Relaxed point defects in Sr6Nb2O11 (P1)

Each is one defect in a periodic cell, named by the atoms that it adds and removes. Nearby atoms may have rearranged, and its site needn't be the most stable one. Unless it was free, the lattice is the bulk crystal's, which may come from another functional.

S in place of one Nb atom (Nb11O66SSr36, charge +1), loosely relaxed in r2SCAN:
114
Lattice="-0.0371 -10.2997 0.1003 -8.9412 5.1522 0.0105 3.2375 -2.0101 -19.0383" pbc="T T T"
O 1.944 -3.735 -17.894
O 2.205 -8.178 -17.763
O -0.765 -2.936 -17.813
O -1.083 -8.961 -17.726
O -3.959 -3.777 -17.68
O -3.817 -8.147 -17.635
O 0.037 -5.77 -17.553
O -5.943 -5.784 -17.534
O -3.092 -0.623 -17.463
Sr -5.646 -0.701 -17.396
Sr 0.431 -0.679 -17.395
Sr -2.544 -5.85 -17.269
Nb 0.412 -4.059 -16.587
Nb -5.539 -4.154 -16.522
Nb -2.568 1.052 -16.519
Sr -5.56 2.739 -15.836
Sr 0.491 -7.512 -15.73
Sr -2.625 -2.353 -15.692
O 0.88 -2.424 -15.501
O -2.015 -7.612 -15.4
O 1.766 -5.001 -15.429
O -1.172 -4.41 -15.39
O -5.217 -2.459 -15.386
O 1.808 -9.678 -15.329
O -1.345 -0.062 -15.321
O -4.381 -5.23 -15.205
O -4.056 0.894 -15.122
Sr 0.497 -0.714 -13.914
Sr -5.504 -0.643 -13.872
Sr -2.323 -5.876 -13.782
O 0.236 -6.534 -13.558
Sr -5.659 -3.98 -13.354
Sr 0.377 -4.087 -13.339
O -3.172 -1.492 -13.337
Sr -2.311 1.104 -13.291
O -6.232 2.993 -13.018
O 0.896 -9.14 -12.381
O -2.011 -3.986 -12.316
O -6.134 -2.104 -11.866
Nb 0.637 -7.211 -11.765
Nb -2.248 -2.074 -11.801
O -0.247 -2.068 -11.832
S -5.501 -7.181 -11.665
O -4.66 -5.948 -11.748
O -1.499 -7.204 -11.598
O -4.6 1.918 -11.606
O 1.111 -5.282 -11.272
O -2.031 -0.179 -11.197
O -6.344 3.249 -10.594
Sr -2.56 -5.219 -10.25
O -3.302 -2.593 -10.303
Sr 0.289 -10.368 -10.208
Sr -5.538 -0.289 -10.222
O 0.676 -7.931 -9.959
Sr 0.461 -3.531 -9.752
Sr -2.461 -8.611 -9.654
Sr -5.715 -3.523 -9.695
O -3.169 -6.807 -8.3
O -1.039 -4.864 -8.286
O -0.149 -1.708 -8.289
O -3.95 0.301 -8.257
O -6.68 1.048 -8.268
O -5.959 -1.716 -8.216
O -6.979 -4.956 -8.149
O -3.903 -4.196 -8.122
O -0.877 -9.292 -8.002
Sr -2.688 -1.917 -7.883
Sr 0.423 -7.046 -7.754
Sr -5.606 -7.023 -7.685
Nb 0.353 -10.468 -6.975
Nb -2.637 -5.309 -7.035
Nb -5.533 -0.114 -7.029
Sr 0.345 -3.609 -6.279
Sr -5.566 -3.638 -6.203
Sr -2.593 -8.801 -6.147
O -1.442 -6.505 -5.928
O -2.209 -3.698 -5.902
O -4.397 -1.323 -5.901
O -7.128 -0.539 -5.898
O -5.119 1.47 -5.881
O -7.379 3.754 -5.928
O 0.838 -8.856 -5.813
O -4.14 -5.793 -5.807
O -1.112 -0.612 -5.827
Sr -2.565 -1.785 -4.354
Sr 0.407 -6.9 -4.341
Sr -5.588 -6.925 -4.242
O 0.002 -4.399 -3.858
Sr -2.496 -5.31 -3.776
O -5.926 -4.442 -3.778
Sr -5.443 -0.153 -3.77
O -2.972 0.707 -3.843
Sr 0.486 -10.456 -3.747
O -1.44 -7.339 -2.791
O -4.406 -2.194 -2.786
O -7.376 2.986 -2.755
Nb 0.012 -3.345 -2.285
O -6.942 -1.593 -2.267
O -0.993 -1.625 -2.32
Nb -2.989 -8.486 -2.208
O -3.985 -6.756 -2.222
Nb -5.954 -3.343 -2.239
O -7.739 -4.065 -1.71
O -1.743 -4.126 -1.709
O -4.717 1.055 -1.723
Sr -0.003 -7.295 -0.767
Sr -2.969 -2.174 -0.773
Sr -5.945 2.97 -0.751
O -2.022 -9.039 -0.677
O -5.037 -3.934 -0.685
O -7.985 1.2 -0.736
Sr 0.018 -0.343 -0.284
Sr -3.022 -5.513 -0.161
Sr -5.982 -0.325 -0.156

S in place of one Nb atom (Nb11O66SSr36, charge -1), loosely relaxed in r2SCAN:
114
Lattice="-0.0371 -10.2997 0.1003 -8.9412 5.1522 0.0105 3.2375 -2.0101 -19.0383" pbc="T T T"
O 1.97 -3.773 -17.898
O 2.217 -8.153 -17.753
O -0.739 -2.941 -17.836
O -1.039 -8.938 -17.748
O -3.773 -8.131 -17.686
O -3.956 -3.783 -17.696
O -5.922 -5.779 -17.535
O 0.009 -5.773 -17.546
O -3.002 -0.623 -17.547
Sr 0.451 -0.669 -17.398
Sr -2.554 -5.84 -17.269
Sr -5.574 -0.688 -17.349
Nb 0.423 -4.071 -16.574
Nb -5.53 -4.142 -16.468
Nb -2.537 1.051 -16.547
Sr -5.533 2.738 -15.806
Sr 0.463 -7.505 -15.704
Sr -2.598 -2.317 -15.689
O 0.905 -2.412 -15.552
O 1.795 -9.656 -15.357
O -2.081 -7.611 -15.396
O 1.75 -5.042 -15.427
O -1.171 -4.373 -15.4
O -5.147 -2.457 -15.415
O -1.309 -0.053 -15.353
O -4.088 0.759 -15.308
O -4.393 -5.243 -15.204
Sr 0.556 -0.731 -13.912
Sr -2.356 -5.824 -13.755
Sr -5.476 -0.658 -13.832
O 0.142 -6.472 -13.562
Sr 0.442 -4.072 -13.294
O -3.123 -1.479 -13.315
Sr -2.355 1.08 -13.29
Sr -5.681 -4.003 -13.187
O -6.213 2.806 -13.13
O 0.768 -9.079 -12.465
O -1.905 -3.924 -12.321
O -4.733 1.124 -12.159
S -5.238 2.611 -11.953
Nb 0.507 -7.196 -11.782
O -0.143 -2.053 -11.829
O -6.299 -2.029 -11.831
Nb -2.157 -2.036 -11.779
O -1.693 -7.206 -11.717
O -4.966 -5.072 -11.28
O 0.892 -5.324 -11.172
O -1.846 -0.151 -11.22
O -6.094 2.458 -10.691
Sr -2.798 -5.191 -10.366
Sr 0.474 -10.374 -10.291
O -3.146 -2.503 -10.236
Sr -5.715 -0.173 -10.225
O 0.325 -7.946 -9.985
Sr -2.342 -8.581 -9.701
Sr -5.628 -3.468 -9.717
Sr 0.383 -3.518 -9.742
O -3.139 -6.804 -8.269
O -0.131 -1.666 -8.292
O -4.007 0.345 -8.259
O -1.033 -4.843 -8.211
O -6.062 -1.652 -8.175
O -6.972 -4.924 -8.149
O -3.875 -4.111 -8.051
O -6.79 1.074 -8.146
O -0.907 -9.279 -7.92
Sr -2.648 -1.852 -7.853
Sr -5.589 -7.028 -7.767
Sr 0.386 -7.03 -7.751
Nb -2.624 -5.282 -7.055
Nb 0.363 -10.449 -6.977
Nb -5.562 -0.096 -7.023
Sr -2.62 -8.765 -6.155
Sr -5.561 -3.625 -6.198
Sr 0.36 -3.601 -6.25
O -1.445 -6.499 -5.885
O -4.388 -1.304 -5.9
O -5.117 1.49 -5.854
O -7.366 3.772 -5.926
O 0.857 -8.845 -5.789
O -4.144 -5.781 -5.809
O -2.193 -3.694 -5.834
O -1.093 -0.621 -5.803
O -7.107 -0.531 -5.803
Sr -5.576 -6.91 -4.265
Sr 0.4 -6.906 -4.317
Sr -2.567 -1.77 -4.343
Sr 0.502 -10.463 -3.752
Sr -2.493 -5.304 -3.799
O -5.899 -4.428 -3.768
O 0.026 -4.409 -3.828
Sr -5.451 -0.136 -3.782
O -2.944 0.736 -3.842
O -4.407 -2.159 -2.766
O -7.362 2.979 -2.755
O -1.43 -7.308 -2.726
Nb 0.016 -3.341 -2.274
O -6.947 -1.591 -2.256
O -0.974 -1.605 -2.316
Nb -2.975 -8.478 -2.199
O -3.983 -6.753 -2.219
Nb -5.945 -3.329 -2.232
O -7.726 -4.072 -1.71
O -1.761 -4.091 -1.737
O -4.703 1.053 -1.726
Sr -2.952 -2.149 -0.766
Sr -5.922 2.963 -0.753
O -2.019 -9.071 -0.675
Sr 0.017 -7.313 -0.703
O -5.025 -3.913 -0.683
O -7.993 1.19 -0.729
Sr 0.038 -0.348 -0.264
Sr -2.985 -5.491 -0.159
Sr -5.959 -0.35 -0.167

S in place of one Nb atom (Nb11O66SSr36, atomic moments summing to 0.7 μB), loosely relaxed in r2SCAN:
114
Lattice="-0.0371 -10.2997 0.1003 -8.9412 5.1522 0.0105 3.2375 -2.0101 -19.0383" pbc="T T T"
O 1.962 -3.753 -17.888
O 2.221 -8.153 -17.752
O -0.744 -2.93 -17.814
O -1.048 -8.948 -17.74
O -3.785 -8.129 -17.672
O -3.953 -3.761 -17.674
O -5.923 -5.77 -17.52
O 0.024 -5.765 -17.54
O -3.036 -0.622 -17.524
Sr 0.447 -0.67 -17.388
Sr -2.547 -5.839 -17.273
Sr -5.591 -0.67 -17.345
Nb 0.429 -4.059 -16.576
Nb -5.533 -4.126 -16.49
Nb -2.547 1.05 -16.542
Sr -5.525 2.779 -15.783
Sr 0.485 -7.502 -15.718
Sr -2.621 -2.333 -15.692
O 0.915 -2.419 -15.507
O -2.059 -7.611 -15.405
O 1.753 -5.024 -15.408
O -1.165 -4.377 -15.388
O -5.201 -2.45 -15.37
O 1.801 -9.666 -15.338
O -1.338 -0.057 -15.343
O -4.091 0.801 -15.263
O -4.371 -5.212 -15.202
Sr 0.5 -0.717 -13.907
Sr -2.323 -5.854 -13.784
Sr -5.481 -0.614 -13.809
O 0.175 -6.511 -13.56
Sr 0.404 -4.082 -13.318
Sr -5.693 -4.046 -13.277
O -3.151 -1.483 -13.33
Sr -2.408 1.1 -13.275
O -6.128 3.242 -13.039
O 0.84 -9.114 -12.415
O -1.974 -3.969 -12.321
O -4.718 1.496 -12.036
Nb 0.572 -7.214 -11.777
O -6.212 -2.09 -11.833
Nb -2.212 -2.064 -11.797
O -0.203 -2.081 -11.84
S -5.335 -7.245 -11.68
O -1.639 -7.198 -11.681
O -4.99 -5.556 -11.354
O 0.995 -5.314 -11.233
O -1.931 -0.188 -11.204
O -6.197 2.784 -10.593
Sr -2.642 -5.228 -10.295
O -3.247 -2.58 -10.29
Sr -5.628 -0.156 -10.258
Sr 0.377 -10.395 -10.245
O 0.423 -7.943 -9.982
Sr 0.433 -3.529 -9.752
Sr -2.397 -8.602 -9.695
Sr -5.649 -3.52 -9.725
O -3.145 -6.826 -8.277
O -1.05 -4.866 -8.275
O -0.142 -1.705 -8.289
O -3.99 0.326 -8.279
O -6.978 -4.944 -8.171
O -6.002 -1.703 -8.227
O -6.763 1.03 -8.192
O -3.89 -4.169 -8.097
O -0.898 -9.312 -7.968
Sr -2.673 -1.892 -7.88
Sr 0.409 -7.048 -7.757
Sr -5.601 -7.044 -7.747
Nb 0.357 -10.469 -6.978
Nb -2.629 -5.306 -7.044
Nb -5.547 -0.127 -7.041
Sr 0.363 -3.621 -6.271
Sr -2.608 -8.792 -6.164
Sr -5.562 -3.643 -6.208
O -1.436 -6.506 -5.909
O -2.191 -3.702 -5.881
O -4.381 -1.327 -5.915
O -5.117 1.462 -5.88
O -7.366 3.753 -5.936
O 0.852 -8.86 -5.81
O -4.138 -5.792 -5.808
O -7.105 -0.568 -5.849
O -1.095 -0.619 -5.81
Sr -2.559 -1.786 -4.352
Sr -5.577 -6.931 -4.263
Sr 0.406 -6.915 -4.327
Sr -2.489 -5.312 -3.786
O -5.912 -4.441 -3.77
O 0.017 -4.411 -3.842
Sr -5.441 -0.149 -3.784
O -2.952 0.722 -3.842
Sr 0.503 -10.467 -3.744
O -1.43 -7.323 -2.75
O -4.401 -2.179 -2.779
O -7.362 2.969 -2.761
Nb 0.017 -3.347 -2.279
O -6.938 -1.594 -2.26
O -0.973 -1.614 -2.312
Nb -2.977 -8.485 -2.2
O -3.98 -6.758 -2.219
Nb -5.944 -3.337 -2.236
O -7.727 -4.069 -1.703
O -1.757 -4.103 -1.731
O -4.705 1.049 -1.726
Sr -2.956 -2.153 -0.771
Sr -5.929 2.964 -0.755
O -2.017 -9.052 -0.667
Sr 0.012 -7.3 -0.737
O -5.024 -3.913 -0.679
O -7.997 1.19 -0.727
Sr 0.034 -0.339 -0.264
Sr -2.999 -5.493 -0.16
Sr -5.965 -0.338 -0.166

S in place of one Nb atom (Nb11O66SSr36, charge +1), relaxed in HSE06:
114
Lattice="-0.0371 -10.2997 0.1003 -8.9412 5.1522 0.0105 3.2375 -2.0101 -19.0383" pbc="T T T"
O 1.945 -3.735 -17.904
O 2.215 -8.183 -17.771
O -0.745 -2.939 -17.823
O -1.087 -8.962 -17.724
O -3.962 -3.779 -17.681
O -3.802 -8.147 -17.633
O 0.039 -5.756 -17.556
O -5.94 -5.775 -17.54
O -3.088 -0.614 -17.454
Sr -5.642 -0.701 -17.415
Sr 0.435 -0.674 -17.407
Sr -2.537 -5.842 -17.273
Nb 0.424 -4.053 -16.597
Nb -5.54 -4.151 -16.536
Nb -2.564 1.059 -16.521
Sr -5.551 2.747 -15.843
Sr 0.481 -7.499 -15.733
Sr -2.62 -2.344 -15.693
O 0.885 -2.422 -15.521
O -2.019 -7.613 -15.408
O 1.768 -4.998 -15.448
O -1.15 -4.395 -15.4
O -5.217 -2.467 -15.403
O 1.812 -9.659 -15.347
O -1.351 -0.049 -15.325
O -4.393 -5.21 -15.219
O -4.048 0.899 -15.141
Sr -5.492 -0.652 -13.903
Sr 0.5 -0.701 -13.937
Sr -2.312 -5.862 -13.791
O 0.247 -6.542 -13.551
Sr -5.671 -3.971 -13.368
Sr 0.388 -4.092 -13.334
O -3.166 -1.502 -13.327
Sr -2.317 1.099 -13.29
O -6.238 2.996 -13.009
O 0.887 -9.128 -12.395
O -2.011 -3.977 -12.312
O -6.155 -2.099 -11.876
Nb 0.644 -7.216 -11.77
O -4.665 -5.96 -11.751
Nb -2.248 -2.075 -11.796
O -0.264 -2.064 -11.837
S -5.507 -7.181 -11.665
O -1.478 -7.218 -11.595
O -4.608 1.925 -11.61
O 1.083 -5.297 -11.255
O -2.032 -0.186 -11.194
O -6.349 3.24 -10.601
O -3.291 -2.584 -10.301
Sr 0.289 -10.363 -10.212
Sr -2.554 -5.227 -10.248
Sr -5.571 -0.288 -10.209
O 0.684 -7.917 -9.968
Sr -5.721 -3.51 -9.666
Sr 0.458 -3.536 -9.729
Sr -2.474 -8.621 -9.648
O -3.165 -6.805 -8.285
O -1.052 -4.868 -8.274
O -0.147 -1.7 -8.276
O -5.969 -1.705 -8.199
O -3.972 0.288 -8.239
O -6.682 1.043 -8.247
O -6.986 -4.958 -8.132
O -3.894 -4.194 -8.101
O -0.869 -9.298 -8
Sr -2.686 -1.918 -7.879
Sr 0.414 -7.053 -7.757
Sr -5.605 -7.023 -7.672
Nb 0.351 -10.47 -6.97
Nb -2.641 -5.312 -7.029
Nb -5.543 -0.112 -7.013
Sr 0.337 -3.611 -6.265
Sr -5.567 -3.642 -6.185
Sr -2.594 -8.81 -6.144
O -1.452 -6.505 -5.929
O -2.211 -3.707 -5.899
O -4.408 -1.315 -5.898
O -7.13 -0.535 -5.895
O -5.12 1.462 -5.873
O -7.389 3.755 -5.929
O 0.838 -8.867 -5.815
O -4.136 -5.789 -5.804
O -1.103 -0.607 -5.823
Sr 0.4 -6.901 -4.352
Sr -2.57 -1.779 -4.363
Sr -5.593 -6.921 -4.249
Sr -2.488 -5.319 -3.765
O -5.925 -4.44 -3.762
O 0.001 -4.399 -3.84
Sr -5.433 -0.16 -3.75
O -2.972 0.713 -3.829
Sr 0.496 -10.468 -3.739
O -1.444 -7.353 -2.798
O -4.407 -2.208 -2.79
O -7.376 2.964 -2.758
Nb 0.012 -3.348 -2.284
O -6.934 -1.608 -2.272
O -0.984 -1.643 -2.327
Nb -2.99 -8.485 -2.208
O -3.977 -6.771 -2.224
Nb -5.953 -3.34 -2.239
O -7.729 -4.071 -1.715
O -1.731 -4.129 -1.704
O -4.702 1.053 -1.711
Sr -0.004 -7.306 -0.784
Sr -2.965 -2.179 -0.786
Sr -5.942 2.962 -0.757
O -2.027 -9.032 -0.691
O -5.044 -3.925 -0.697
O -7.989 1.203 -0.747
Sr 0.019 -0.334 -0.28
Sr -3.025 -5.503 -0.154
Sr -5.977 -0.32 -0.143

S in place of one Nb atom (Nb11O66SSr36, atomic moments summing to 0.7 μB), loosely relaxed in HSE06:
114
Lattice="-0.0371 -10.2997 0.1003 -8.9412 5.1522 0.0105 3.2375 -2.0101 -19.0383" pbc="T T T"
O 1.961 -3.754 -17.892
O 2.23 -8.16 -17.754
O -0.723 -2.936 -17.823
O -1.056 -8.948 -17.736
O -3.772 -8.132 -17.67
O -3.957 -3.763 -17.672
O -5.922 -5.761 -17.522
O 0.027 -5.752 -17.539
O -3.032 -0.61 -17.518
Sr -5.587 -0.67 -17.357
Sr 0.451 -0.666 -17.396
Sr -2.541 -5.832 -17.275
Nb 0.439 -4.053 -16.58
Nb -5.533 -4.124 -16.495
Nb -2.546 1.058 -16.539
Sr -5.523 2.786 -15.782
Sr 0.479 -7.491 -15.712
Sr -2.615 -2.327 -15.69
O 0.915 -2.418 -15.517
O -2.062 -7.612 -15.406
O 1.751 -5.02 -15.418
O -1.143 -4.366 -15.39
O -5.196 -2.458 -15.381
O 1.808 -9.65 -15.343
O -1.349 -0.044 -15.34
O -4.082 0.812 -15.267
O -4.383 -5.197 -15.205
Sr 0.498 -0.7 -13.921
Sr -2.308 -5.846 -13.785
Sr -5.469 -0.624 -13.835
O 0.182 -6.521 -13.538
Sr 0.409 -4.086 -13.307
Sr -5.699 -4.041 -13.277
O -3.141 -1.487 -13.309
Sr -2.416 1.103 -13.261
O -6.134 3.25 -13.014
O 0.836 -9.106 -12.408
O -1.977 -3.96 -12.312
O -4.735 1.516 -12.021
Nb 0.581 -7.217 -11.771
O -6.23 -2.087 -11.836
Nb -2.208 -2.064 -11.787
O -0.217 -2.075 -11.836
S -5.348 -7.239 -11.664
O -1.616 -7.204 -11.663
O -4.995 -5.567 -11.339
O 0.976 -5.325 -11.208
O -1.938 -0.194 -11.187
O -6.201 2.789 -10.583
Sr -2.638 -5.234 -10.295
O -3.237 -2.576 -10.288
Sr -5.647 -0.156 -10.252
Sr 0.365 -10.389 -10.242
O 0.441 -7.935 -9.984
Sr -2.401 -8.604 -9.685
Sr -5.658 -3.518 -9.707
Sr 0.426 -3.533 -9.732
O -3.148 -6.821 -8.271
O -1.062 -4.87 -8.267
O -0.147 -1.698 -8.277
O -4.005 0.312 -8.266
O -6.99 -4.952 -8.157
O -6.007 -1.696 -8.217
O -6.76 1.027 -8.179
O -3.885 -4.175 -8.087
O -0.891 -9.314 -7.963
Sr -2.678 -1.9 -7.883
Sr 0.406 -7.054 -7.763
Sr -5.603 -7.045 -7.739
Nb 0.353 -10.473 -6.975
Nb -2.632 -5.31 -7.046
Nb -5.552 -0.129 -7.036
Sr 0.358 -3.625 -6.266
Sr -2.61 -8.8 -6.166
Sr -5.565 -3.648 -6.204
O -1.445 -6.506 -5.921
O -2.193 -3.714 -5.888
O -4.389 -1.324 -5.923
O -7.103 -0.565 -5.858
O -5.119 1.452 -5.883
O -7.376 3.753 -5.942
O 0.853 -8.873 -5.82
O -4.134 -5.788 -5.816
O -1.088 -0.616 -5.812
Sr -2.562 -1.783 -4.369
Sr -5.581 -6.928 -4.277
Sr 0.402 -6.915 -4.347
Sr -2.481 -5.32 -3.785
O -5.91 -4.437 -3.767
O 0.017 -4.411 -3.837
Sr -5.43 -0.158 -3.778
O -2.952 0.729 -3.841
Sr 0.511 -10.476 -3.743
O -1.432 -7.338 -2.768
O -4.401 -2.194 -2.794
O -7.363 2.951 -2.774
Nb 0.017 -3.35 -2.286
O -6.929 -1.608 -2.274
O -0.964 -1.631 -2.326
Nb -2.978 -8.484 -2.209
O -3.971 -6.771 -2.23
Nb -5.943 -3.335 -2.245
O -7.715 -4.074 -1.715
O -1.746 -4.108 -1.738
O -4.692 1.047 -1.729
Sr -2.95 -2.161 -0.783
Sr -5.926 2.957 -0.764
O -2.024 -9.045 -0.689
Sr 0.012 -7.31 -0.75
O -5.032 -3.904 -0.699
O -8.002 1.196 -0.746
Sr 0.036 -0.331 -0.256
Sr -5.959 -0.33 -0.153
Sr -3 -5.484 -0.149

S in place of one Nb atom (Nb11O66SSr36, charge -1), loosely relaxed in HSE06:
114
Lattice="-0.0371 -10.2997 0.1003 -8.9412 5.1522 0.0105 3.2375 -2.0101 -19.0383" pbc="T T T"
O 1.969 -3.773 -17.908
O -0.718 -2.947 -17.851
O 2.23 -8.161 -17.755
O -1.044 -8.94 -17.749
O -3.759 -8.134 -17.689
O -3.958 -3.786 -17.692
O -5.92 -5.768 -17.535
O 0.013 -5.76 -17.548
O -3.001 -0.613 -17.545
Sr -5.573 -0.689 -17.364
Sr 0.457 -0.666 -17.409
Sr -2.545 -5.833 -17.275
Nb 0.435 -4.064 -16.585
Nb -2.534 1.057 -16.553
Nb -5.526 -4.138 -16.469
Sr -5.528 2.747 -15.808
Sr 0.465 -7.493 -15.699
Sr -2.593 -2.31 -15.692
O 0.907 -2.408 -15.568
O 1.803 -9.641 -15.364
O -2.075 -7.614 -15.407
O 1.75 -5.035 -15.444
O -1.147 -4.359 -15.409
O -5.14 -2.458 -15.427
O -1.316 -0.042 -15.362
O -4.074 0.775 -15.32
O -4.395 -5.228 -15.212
Sr -5.457 -0.655 -13.856
Sr 0.551 -0.712 -13.931
Sr -2.328 -5.821 -13.764
O 0.148 -6.479 -13.546
Sr 0.445 -4.072 -13.283
O -3.103 -1.482 -13.304
Sr -2.345 1.078 -13.284
Sr -5.68 -3.99 -13.173
O -6.224 2.794 -13.114
O 0.757 -9.074 -12.456
O -1.915 -3.916 -12.316
O -4.749 1.122 -12.164
S -5.256 2.592 -11.951
Nb 0.512 -7.198 -11.776
O -6.32 -2.019 -11.843
Nb -2.154 -2.034 -11.774
O -0.157 -2.047 -11.828
O -1.672 -7.213 -11.706
O -4.981 -5.028 -11.264
O 0.867 -5.334 -11.152
O -1.852 -0.155 -11.209
O -6.097 2.45 -10.692
Sr -2.823 -5.191 -10.37
Sr 0.459 -10.372 -10.285
O -3.138 -2.494 -10.241
Sr -5.739 -0.178 -10.216
O 0.349 -7.94 -9.987
Sr -2.336 -8.58 -9.688
Sr -5.642 -3.472 -9.701
Sr 0.365 -3.533 -9.717
O -3.143 -6.801 -8.258
O -0.138 -1.666 -8.274
O -1.043 -4.848 -8.191
O -6.07 -1.646 -8.159
O -4.023 0.332 -8.24
O -6.987 -4.938 -8.13
O -6.791 1.066 -8.131
O -3.87 -4.117 -8.038
O -0.9 -9.284 -7.909
Sr -2.657 -1.858 -7.852
Sr -5.593 -7.034 -7.754
Sr 0.383 -7.036 -7.751
Nb -2.629 -5.284 -7.051
Nb 0.357 -10.456 -6.97
Nb -5.567 -0.098 -7.013
Sr -2.62 -8.772 -6.154
Sr -5.567 -3.628 -6.198
Sr 0.355 -3.605 -6.24
O -1.456 -6.499 -5.89
O -4.397 -1.3 -5.901
O -5.117 1.482 -5.852
O -7.38 3.77 -5.922
O 0.856 -8.858 -5.792
O -4.142 -5.774 -5.811
O -2.194 -3.704 -5.837
O -1.088 -0.617 -5.798
O -7.105 -0.525 -5.801
Sr -2.57 -1.77 -4.358
Sr -5.581 -6.907 -4.277
Sr 0.395 -6.907 -4.332
Sr -2.485 -5.31 -3.796
O -5.901 -4.422 -3.763
O 0.024 -4.408 -3.819
Sr -5.44 -0.142 -3.772
O -2.942 0.744 -3.835
Sr 0.508 -10.471 -3.747
O -4.407 -2.175 -2.779
O -7.364 2.959 -2.766
O -1.431 -7.322 -2.738
Nb 0.016 -3.343 -2.279
O -6.936 -1.604 -2.264
O -0.965 -1.621 -2.327
Nb -2.975 -8.475 -2.203
O -3.975 -6.766 -2.226
Nb -5.945 -3.328 -2.239
O -7.715 -4.076 -1.718
O -1.749 -4.096 -1.739
O -4.689 1.052 -1.724
Sr -2.948 -2.156 -0.782
Sr -5.92 2.956 -0.766
O -2.023 -9.06 -0.691
Sr 0.019 -7.321 -0.717
O -5.032 -3.905 -0.7
O -7.999 1.197 -0.745
Sr 0.04 -0.337 -0.259
Sr -2.984 -5.483 -0.15
Sr -5.953 -0.343 -0.156
